Relaxed surfaces of Ni2GaO4 (Fd-3m)

Miller indices refer to the conventional cell with roughly a = 8.2 Å. A slab's termination, or an adsorbate's site, needn't be the most stable one. Unless it was free, the lattice is the bulk crystal's, which may come from another functional.

A (100) slab (4 Ga, 8 Ni and 16 O atoms, net moment 12 μB), relaxed in r2SCAN with the first 14 atoms held:
28
Lattice="5.7918 0 0 0 5.7918 0 0 0 21.2038" pbc="T T F"
Ga 1.448 0 9.038
O 2.976 2.896 10.005
O 5.711 2.896 10.005
O 2.976 0 10.118
O 5.711 0 10.118
Ni 4.344 1.448 10.062
Ni 4.344 4.344 10.062
Ga 1.448 2.896 11.085
Ni 0 0 12.109
Ni 2.896 0 12.109
O 4.344 1.368 12.052
O 4.344 4.424 12.052
O 1.448 1.368 12.166
O 1.448 4.424 12.166
Ga 5.038 5.555 7.59
O 0.881 4.631 7.687
O 4.396 1.399 7.825
O 1.378 1.487 7.928
O 4.118 4.061 7.863
Ni 2.805 2.668 8.025
Ni 5.774 2.839 8.023
Ga 4.365 2.896 13.222
O 2.7 0 13.969
O 0.304 0 14.082
Ni 1.48 1.453 14.098
Ni 1.48 4.339 14.098
O 0.204 2.896 14.189
O 2.74 2.896 14.183

A (100) slab (4 Ga, 8 Ni and 16 O atoms, net moment 12 μB), relaxed in r2SCAN with the first 14 atoms held:
28
Lattice="5.7918 0 0 0 5.7918 0 0 0 21.2038" pbc="T T F"
Ga 5.038 5.555 6.34
O 0.881 4.631 6.437
O 4.396 1.399 6.575
O 4.118 4.061 6.613
O 1.378 1.487 6.678
Ni 2.805 2.668 6.775
Ni 5.774 2.839 6.773
Ga 1.448 0 7.788
Ni 4.344 1.448 8.812
O 2.976 2.896 8.755
O 5.711 2.896 8.755
Ni 4.344 4.344 8.812
O 2.976 0 8.868
O 5.711 0 8.868
Ga 1.446 2.883 9.77
Ni 5.782 0.001 10.841
O 1.358 1.329 10.777
O 1.518 4.442 10.773
Ni 2.88 5.783 10.826
O 4.252 1.354 10.86
O 4.42 4.442 10.869
Ga 4.342 2.893 11.971
O 2.644 0.006 12.682
O 0.254 5.772 12.705
Ni 1.446 1.45 12.756
Ni 1.448 4.329 12.753
O 0.195 2.886 12.884
O 2.697 2.895 12.882

A (100) slab with OH added as an adsorbate (4 Ga, 1 H, 8 Ni and 17 O atoms, net moment 11 μB), relaxed in r2SCAN with the first 14 atoms held:
30
Lattice="5.7918 0 0 0 5.7918 0 0 0 21.2038" pbc="T T F"
O 0.204 2.896 5.765
O 2.74 2.896 5.77
O 0.304 0 5.872
Ni 1.48 1.453 5.856
Ni 1.48 4.339 5.856
O 2.7 0 5.984
Ga 4.365 2.896 6.732
Ni 0 0 7.845
Ni 2.896 0 7.845
O 1.448 1.368 7.788
O 1.448 4.424 7.788
O 4.344 1.368 7.901
O 4.344 4.424 7.901
Ga 1.448 2.896 8.868
O 2.973 0.002 9.776
O 5.691 0.003 9.836
Ni 4.346 1.464 9.894
O 2.985 2.893 9.931
O 5.711 2.893 9.923
Ni 4.346 4.327 9.892
Ga 1.449 0.004 10.915
Ni 0.075 2.898 11.895
Ni 2.825 2.898 11.909
O 1.423 1.524 11.997
O 4.383 1.58 11.995
O 4.38 4.211 11.976
O 1.423 4.27 11.986
Ga 4.574 5.784 12.841
O 4.754 5.637 14.592
H 4.877 0.689 15.036

A (100) slab (4 Ga, 8 Ni and 16 O atoms, net moment 10 μB), relaxed in r2SCAN with the first 14 atoms held:
28
Lattice="5.7918 0 0 0 5.7918 0 0 0 21.2038" pbc="T T F"
O 0.204 2.896 5.765
O 2.74 2.896 5.77
O 0.304 0 5.872
Ni 1.48 1.453 5.856
Ni 1.48 4.339 5.856
O 2.7 0 5.984
Ga 4.365 2.896 6.732
Ni 0 0 7.845
Ni 2.896 0 7.845
O 1.448 1.368 7.788
O 1.448 4.424 7.788
O 4.344 1.368 7.901
O 4.344 4.424 7.901
Ga 1.448 2.896 8.868
O 2.973 0 9.768
O 5.701 0 9.854
Ni 4.35 1.463 9.894
O 2.99 2.896 9.914
O 5.715 2.896 9.931
Ni 4.35 4.329 9.894
Ga 1.446 5.791 10.92
Ni 0.075 2.896 11.894
Ni 2.85 2.896 11.889
O 1.508 1.537 11.989
O 4.297 1.58 11.964
O 4.297 4.212 11.965
O 1.508 4.253 11.989
Ga 4.013 0 12.911

A (100) slab with O2H added as an adsorbate (4 Ga, 1 H, 8 Ni and 18 O atoms, net moment 11 μB), relaxed in r2SCAN with the first 14 atoms held:
31
Lattice="5.7918 0 0 0 5.7918 0 0 0 21.2038" pbc="T T F"
O 0.204 2.896 5.765
O 2.74 2.896 5.77
O 0.304 0 5.872
Ni 1.48 1.453 5.856
Ni 1.48 4.339 5.856
O 2.7 0 5.984
Ga 4.365 2.896 6.732
Ni 0 0 7.845
Ni 2.896 0 7.845
O 1.448 1.368 7.788
O 1.448 4.424 7.788
O 4.344 1.368 7.901
O 4.344 4.424 7.901
Ga 1.448 2.896 8.868
Ni 4.336 4.264 9.846
O 3.036 5.764 9.77
Ni 4.37 1.486 9.891
O 5.726 2.913 9.932
O 5.741 0.022 10.021
O 2.895 2.848 10.038
Ga 1.614 0.152 10.903
Ni 0.067 2.918 11.923
O 4.226 4.125 11.851
O 4.445 1.495 12.021
O 1.492 1.618 12.021
Ni 2.864 2.84 12.032
Ga 5.131 5.649 12.17
O 0.995 4.755 12.266
O 2.682 3.008 13.844
H 2.122 4.778 13.891
O 2.916 4.323 14.243

A (100) slab (4 Ga, 8 Ni and 16 O atoms, net moment 12 μB), relaxed in r2SCAN with the first 14 atoms held:
28
Lattice="5.7918 0 0 0 5.7918 0 0 0 21.2038" pbc="T T F"
O 0.204 2.896 5.765
O 2.74 2.896 5.77
O 0.304 0 5.872
Ni 1.48 1.453 5.856
Ni 1.48 4.339 5.856
O 2.7 0 5.984
Ga 4.365 2.896 6.732
Ni 0 0 7.845
Ni 2.896 0 7.845
O 1.448 1.368 7.788
O 1.448 4.424 7.788
O 4.344 1.368 7.901
O 4.344 4.424 7.901
Ga 1.448 2.896 8.868
O 3.049 5.78 9.769
Ni 4.374 1.493 9.89
Ni 4.345 4.264 9.874
O 2.915 2.875 9.996
O 5.741 2.897 9.957
O 5.746 0.013 10.103
Ga 1.673 0.101 10.94
Ni 0.036 2.879 11.941
Ni 2.844 2.807 11.988
O 4.262 4.117 12.042
O 4.44 1.474 12.1
O 1.439 1.552 12.081
Ga 5.231 5.638 12.102
O 1.094 4.611 12.213

A (100) slab with H added as an adsorbate (4 Ga, 1 H, 8 Ni and 16 O atoms, net moment 13 μB), relaxed in r2SCAN with the first 14 atoms held:
29
Lattice="5.7918 0 0 0 5.7918 0 0 0 21.2038" pbc="T T F"
Ga 5.038 5.555 6.34
O 0.881 4.631 6.437
O 4.396 1.399 6.575
O 4.118 4.061 6.613
O 1.378 1.487 6.678
Ni 2.805 2.668 6.775
Ni 5.774 2.839 6.773
Ga 1.448 0 7.788
Ni 4.344 1.448 8.812
O 2.976 2.896 8.755
O 5.711 2.896 8.755
Ni 4.344 4.344 8.812
O 2.976 0 8.868
O 5.711 0 8.868
Ga 1.446 2.914 9.807
Ni 2.871 0.01 10.845
O 1.399 1.363 10.829
O 1.448 4.469 10.846
O 4.308 1.324 10.854
O 4.347 4.416 10.885
Ni 5.766 5.787 10.873
Ga 4.375 2.863 11.969
O 2.703 0.074 12.683
Ni 1.496 1.501 12.81
Ni 1.502 4.289 12.837
O 0.235 0.06 12.934
O 2.787 2.846 12.944
O 0.183 2.849 12.953
H 5.17 0.159 13.374

A (100) slab with N added as an adsorbate (4 Ga, 1 N, 8 Ni and 16 O atoms, net moment 11 μB), relaxed in r2SCAN with the first 14 atoms held:
29
Lattice="5.7918 0 0 0 5.7918 0 0 0 21.2038" pbc="T T F"
O 0.204 2.896 5.765
O 2.74 2.896 5.77
O 0.304 0 5.872
Ni 1.48 1.453 5.856
Ni 1.48 4.339 5.856
O 2.7 0 5.984
Ga 4.365 2.896 6.732
Ni 0 0 7.845
Ni 2.896 0 7.845
O 1.448 1.368 7.788
O 1.448 4.424 7.788
O 4.344 1.368 7.901
O 4.344 4.424 7.901
Ga 1.448 2.896 8.868
O 3.059 5.736 9.817
Ni 4.362 1.487 9.869
Ni 4.337 4.189 9.851
O 5.784 2.859 10.05
O 2.877 2.844 10.073
O 5.737 5.728 10.224
Ga 1.641 0.397 10.756
O 4.333 1.474 12.077
O 1.414 1.569 12.101
Ni 0.008 2.77 12.061
Ni 2.839 2.846 12.09
Ga 5.097 5.663 12.075
O 4.388 4.035 12.23
O 1.176 5.086 12.586
N 1.331 3.799 12.691

A (100) slab with N added as an adsorbate (4 Ga, 1 N, 8 Ni and 16 O atoms, net moment 10.5 μB), relaxed in r2SCAN with the first 14 atoms held:
29
Lattice="5.7918 0 0 0 5.7918 0 0 0 21.2038" pbc="T T F"
Ga 5.038 5.555 6.34
O 0.881 4.631 6.437
O 4.396 1.399 6.575
O 4.118 4.061 6.613
O 1.378 1.487 6.678
Ni 2.805 2.668 6.775
Ni 5.774 2.839 6.773
Ga 1.448 0 7.788
Ni 4.344 1.448 8.812
O 2.976 2.896 8.755
O 5.711 2.896 8.755
Ni 4.344 4.344 8.812
O 2.976 0 8.868
O 5.711 0 8.868
Ga 1.455 2.881 9.792
O 1.476 1.307 10.806
O 1.501 4.451 10.806
Ni 0 5.789 10.84
O 4.27 1.343 10.876
O 4.297 4.471 10.884
Ni 2.896 5.788 10.868
Ga 4.267 2.897 12.012
O 0.185 5.784 12.66
Ni 1.389 1.472 12.792
Ni 1.39 4.31 12.787
O 0.088 2.893 12.869
O 2.658 2.894 12.938
N 2.594 5.787 12.932
O 3.48 5.79 13.747

A (100) slab (4 Ga, 8 Ni and 16 O atoms, net moment 12 μB), relaxed in RPBE with the first 14 atoms held:
28
Lattice="5.9147 0 0 0 5.9147 0 0 0 21.3609" pbc="T T F"
Ga 1.479 0 9.081
Ni 4.436 1.479 10.127
O 3.045 2.957 10.065
O 5.827 2.957 10.065
Ni 4.436 4.436 10.127
O 3.045 0 10.189
O 5.827 0 10.189
Ga 1.479 2.957 11.172
Ni 0 0 12.218
Ni 2.957 0 12.218
O 4.436 1.391 12.156
O 4.436 4.523 12.156
O 1.479 1.391 12.28
O 1.479 4.523 12.28
Ga 5.121 5.64 7.557
O 4.551 1.43 7.698
O 0.895 4.75 7.692
O 4.241 4.091 7.879
O 1.449 1.53 7.957
Ni 0.031 2.888 8.045
Ni 2.908 2.674 8.053
Ga 4.439 2.959 13.379
O 2.7 -0.001 14.165
Ni 1.484 4.436 14.25
O 0.273 5.914 14.177
Ni 1.484 1.478 14.251
O 0.187 2.957 14.366
O 2.778 2.957 14.365

A (100) slab (4 Ga, 8 Ni and 16 O atoms, net moment 12 μB), relaxed in RPBE with the first 14 atoms held:
28
Lattice="5.9147 0 0 0 5.9147 0 0 0 21.3609" pbc="T T F"
Ga 5.121 5.64 6.307
O 4.551 1.43 6.448
O 0.895 4.75 6.442
O 4.241 4.091 6.629
O 1.449 1.53 6.707
Ni 2.908 2.674 6.803
Ni 0.031 2.888 6.795
Ga 1.479 0 7.831
O 3.045 2.957 8.815
O 5.827 2.957 8.815
O 3.045 0 8.939
O 5.827 0 8.939
Ni 4.436 1.479 8.877
Ni 4.436 4.436 8.877
Ga 1.477 2.938 9.87
O 1.434 1.339 10.889
O 1.506 4.528 10.89
Ni 5.904 0.002 10.973
O 4.393 1.392 10.971
O 4.468 4.558 10.99
Ni 2.946 5.908 10.961
Ga 4.434 2.961 12.132
Ni 1.477 1.475 12.924
Ni 1.478 4.427 12.918
O 0.273 5.901 12.878
O 2.685 5.913 12.86
O 0.2 2.95 13.065
O 2.754 2.955 13.065

A (100) slab (4 Ga, 8 Ni and 16 O atoms, net moment 12 μB), relaxed in RPBE with the first 14 atoms held:
28
Lattice="5.9147 0 0 0 5.9147 0 0 0 21.3609" pbc="T T F"
O 0.187 2.957 5.745
O 2.778 2.957 5.745
O 2.7 -0.001 5.946
Ni 1.484 1.478 5.86
Ni 1.484 4.436 5.861
O 0.273 5.914 5.934
Ga 4.439 2.959 6.732
O 1.479 1.391 7.831
O 1.479 4.523 7.831
Ni 0 0 7.893
Ni 2.957 0 7.893
O 4.436 1.391 7.955
O 4.436 4.523 7.955
Ga 1.479 2.957 8.939
O 3.117 5.91 9.94
Ni 4.47 1.537 9.957
Ni 4.439 4.366 9.974
O 3.009 2.93 10.08
O 5.86 2.963 10.069
O 5.835 0.05 10.244
Ga 1.677 0.121 11.095
Ni 2.994 2.783 12.111
Ni 0.087 2.949 12.108
O 1.523 1.638 12.236
O 4.384 4.149 12.176
Ga 5.287 5.747 12.291
O 1.067 4.777 12.42
O 4.626 1.534 12.467

A (100) slab with C added as an adsorbate (1 C, 4 Ga, 8 Ni and 16 O atoms, net moment 10.4 μB), relaxed in RPBE with the first 14 atoms held:
29
Lattice="5.9147 0 0 0 5.9147 0 0 0 21.3609" pbc="T T F"
O 0.187 2.957 5.745
O 2.778 2.957 5.745
O 2.7 -0.001 5.946
Ni 1.484 1.478 5.86
Ni 1.484 4.436 5.861
O 0.273 5.914 5.934
Ga 4.439 2.959 6.732
O 1.479 1.391 7.831
O 1.479 4.523 7.831
Ni 0 0 7.893
Ni 2.957 0 7.893
O 4.436 1.391 7.955
O 4.436 4.523 7.955
Ga 1.479 2.957 8.939
Ni 4.444 4.415 9.947
Ni 4.758 1.507 9.956
O 5.829 3.094 9.968
O 2.877 2.591 10.171
O 0.527 0.395 11.003
O 3.728 0.05 11.085
Ga 2.178 1.196 11.337
Ga 5.198 0.187 12.479
O 2.186 1.906 13.081
O 5.117 1.905 13.199
Ni 0.775 3.17 13.273
Ni 3.593 3.173 13.283
O 5.164 4.408 13.284
C 2.186 4.219 14.091
O 2.178 5.033 14.937

A (100) slab with C added as an adsorbate (1 C, 4 Ga, 8 Ni and 16 O atoms, net moment 12 μB), relaxed in RPBE with the first 14 atoms held:
29
Lattice="5.9147 0 0 0 5.9147 0 0 0 21.3609" pbc="T T F"
O 0.187 2.957 5.745
O 2.778 2.957 5.745
O 2.7 -0.001 5.946
Ni 1.484 1.478 5.86
Ni 1.484 4.436 5.861
O 0.273 5.914 5.934
Ga 4.439 2.959 6.732
O 1.479 1.391 7.831
O 1.479 4.523 7.831
Ni 0 0 7.893
Ni 2.957 0 7.893
O 4.436 1.391 7.955
O 4.436 4.523 7.955
Ga 1.479 2.957 8.939
Ni 4.303 4.257 9.939
Ni 4.472 1.512 9.98
O 2.993 2.842 10.031
O 5.897 3.044 10.082
O 3.15 5.869 10.179
O 5.838 0.604 11.364
Ga 1.934 0.161 11.547
Ni 0.598 2.731 11.968
O 4.691 3.664 12.532
O 1.436 4.577 12.616
O 1.981 1.616 12.741
Ga 5.593 5.226 12.711
Ni 3.558 2.417 13.347
C 4.314 1.294 14.401
O 4.959 0.292 14.551

A (100) slab with C added as an adsorbate (1 C, 4 Ga, 8 Ni and 16 O atoms, net moment 12 μB), relaxed in RPBE with the first 14 atoms held:
29
Lattice="5.9147 0 0 0 5.9147 0 0 0 21.3609" pbc="T T F"
Ga 5.121 5.64 6.307
O 4.551 1.43 6.448
O 0.895 4.75 6.442
O 4.241 4.091 6.629
O 1.449 1.53 6.707
Ni 2.908 2.674 6.803
Ni 0.031 2.888 6.795
Ga 1.479 0 7.831
O 3.045 2.957 8.815
O 5.827 2.957 8.815
O 3.045 0 8.939
O 5.827 0 8.939
Ni 4.436 1.479 8.877
Ni 4.436 4.436 8.877
Ga 1.493 2.935 9.903
O 1.523 4.55 10.942
Ni 2.925 0.014 10.97
Ni 5.884 0.011 10.996
O 1.509 1.374 11.048
O 4.355 1.364 10.996
O 4.358 4.575 11.008
Ga 4.357 2.966 12.118
Ni 1.35 4.291 12.881
O 0.339 5.851 12.901
Ni 1.559 1.355 13.022
O 2.706 2.935 13.072
O 0.01 2.958 13.127
C 1.98 1.02 14.717
O 2.282 0.855 15.812

A (100) slab with N added as an adsorbate (4 Ga, 1 N, 8 Ni and 16 O atoms, net moment 10.9 μB), relaxed in RPBE with the first 14 atoms held:
29
Lattice="5.9147 0 0 0 5.9147 0 0 0 21.3609" pbc="T T F"
O 0.187 2.957 5.745
O 2.778 2.957 5.745
O 2.7 -0.001 5.946
Ni 1.484 1.478 5.86
Ni 1.484 4.436 5.861
O 0.273 5.914 5.934
Ga 4.439 2.959 6.732
O 1.479 1.391 7.831
O 1.479 4.523 7.831
Ni 0 0 7.893
Ni 2.957 0 7.893
O 4.436 1.391 7.955
O 4.436 4.523 7.955
Ga 1.479 2.957 8.939
Ni 4.437 4.264 9.919
Ni 4.468 1.518 9.987
O 3.14 5.86 9.973
O 2.97 2.919 10.138
O 5.894 2.922 10.12
O 5.871 5.833 10.394
Ga 1.687 0.364 10.957
O 4.451 1.515 12.234
Ga 5.103 5.742 12.222
O 1.519 1.621 12.284
Ni 0.047 2.821 12.293
Ni 2.89 2.944 12.275
O 4.482 4.077 12.565
O 1.238 5.156 12.787
N 1.393 3.863 12.892

A (100) slab with N added as an adsorbate (4 Ga, 1 N, 8 Ni and 16 O atoms, net moment 10.5 μB), relaxed in RPBE with the first 14 atoms held:
29
Lattice="5.9147 0 0 0 5.9147 0 0 0 21.3609" pbc="T T F"
Ga 5.121 5.64 6.307
O 4.551 1.43 6.448
O 0.895 4.75 6.442
O 4.241 4.091 6.629
O 1.449 1.53 6.707
Ni 2.908 2.674 6.803
Ni 0.031 2.888 6.795
Ga 1.479 0 7.831
O 3.045 2.957 8.815
O 5.827 2.957 8.815
O 3.045 0 8.939
O 5.827 0 8.939
Ni 4.436 1.479 8.877
Ni 4.436 4.436 8.877
Ga 1.463 2.941 9.881
O 1.42 1.33 10.917
O 1.407 4.553 10.914
O 4.506 1.355 10.996
O 4.495 4.567 11.004
Ni 2.944 5.906 10.955
Ni 5.897 5.909 11.021
Ga 4.518 2.956 12.169
O 2.748 5.906 12.818
Ni 1.541 1.487 12.945
Ni 1.541 4.412 12.943
O 2.866 2.949 13.046
O 0.265 2.95 13.107
N 0.324 5.906 13.069
O 5.347 5.905 13.897

A (100) slab with H added as an adsorbate (4 Ga, 1 H, 8 Ni and 16 O atoms, net moment 13 μB), relaxed in RPBE with the first 14 atoms held:
29
Lattice="5.9147 0 0 0 5.9147 0 0 0 21.3609" pbc="T T F"
Ga 5.121 5.64 6.307
O 4.551 1.43 6.448
O 0.895 4.75 6.442
O 4.241 4.091 6.629
O 1.449 1.53 6.707
Ni 2.908 2.674 6.803
Ni 0.031 2.888 6.795
Ga 1.479 0 7.831
O 3.045 2.957 8.815
O 5.827 2.957 8.815
O 3.045 0 8.939
O 5.827 0 8.939
Ni 4.436 1.479 8.877
Ni 4.436 4.436 8.877
Ga 1.476 2.949 9.895
O 1.447 1.368 10.953
O 4.427 1.37 10.976
O 1.457 4.538 10.954
O 4.44 4.536 10.988
Ni 2.942 5.91 10.968
Ni 5.896 5.912 10.984
Ga 4.485 2.953 12.117
O 2.739 0.003 12.841
Ni 1.542 1.53 12.983
Ni 1.544 4.373 12.985
O 0.201 2.947 13.138
O 2.852 2.948 13.117
O 0.267 5.913 13.09
H 5.343 0.009 13.586

A (100) slab with S added as an adsorbate (4 Ga, 8 Ni, 16 O and 1 S atoms, net moment 14 μB), relaxed in r2SCAN with the first 14 atoms held:
29
Lattice="5.7918 0 0 0 5.7918 0 0 0 21.2038" pbc="T T F"
Ga 5.038 5.555 6.34
O 0.881 4.631 6.437
O 4.396 1.399 6.575
O 4.118 4.061 6.613
O 1.378 1.487 6.678
Ni 2.805 2.668 6.775
Ni 5.774 2.839 6.773
Ga 1.448 0 7.788
Ni 4.344 1.448 8.812
O 2.976 2.896 8.755
O 5.711 2.896 8.755
Ni 4.344 4.344 8.812
O 2.976 0 8.868
O 5.711 0 8.868
Ga 1.446 2.884 9.847
O 1.443 1.339 10.94
O 4.337 1.362 10.872
O 1.444 4.437 10.935
O 4.341 4.431 10.875
Ni 2.901 5.787 10.861
Ni 5.774 5.789 10.87
Ga 4.339 2.895 11.971
Ni 1.444 1.57 12.878
Ni 1.443 4.219 12.875
O 0.068 2.894 13.036
O 2.82 2.895 13.038
O 3.017 5.79 13.128
O 5.658 5.79 13.128
S 4.337 5.788 13.965

A (100) slab with S added as an adsorbate (4 Ga, 8 Ni, 16 O and 1 S atoms, net moment 12 μB), relaxed in r2SCAN with the first 14 atoms held:
29
Lattice="5.7918 0 0 0 5.7918 0 0 0 21.2038" pbc="T T F"
Ga 5.038 5.555 6.34
O 0.881 4.631 6.437
O 4.396 1.399 6.575
O 4.118 4.061 6.613
O 1.378 1.487 6.678
Ni 2.805 2.668 6.775
Ni 5.774 2.839 6.773
Ga 1.448 0 7.788
Ni 4.344 1.448 8.812
O 2.976 2.896 8.755
O 5.711 2.896 8.755
Ni 4.344 4.344 8.812
O 2.976 0 8.868
O 5.711 0 8.868
Ga 1.442 2.9 9.806
Ni 2.867 0.007 10.836
Ni 5.78 0.008 10.844
O 1.413 1.346 10.833
O 4.335 1.319 10.857
O 1.42 4.445 10.867
O 4.354 4.463 10.89
Ga 4.351 2.875 11.952
O 2.623 0.022 12.649
Ni 1.441 1.457 12.816
Ni 1.477 4.281 12.824
O 2.776 2.835 12.873
O 0.157 2.858 12.889
S 0.389 0.444 14.353
O 1.102 4.903 14.646
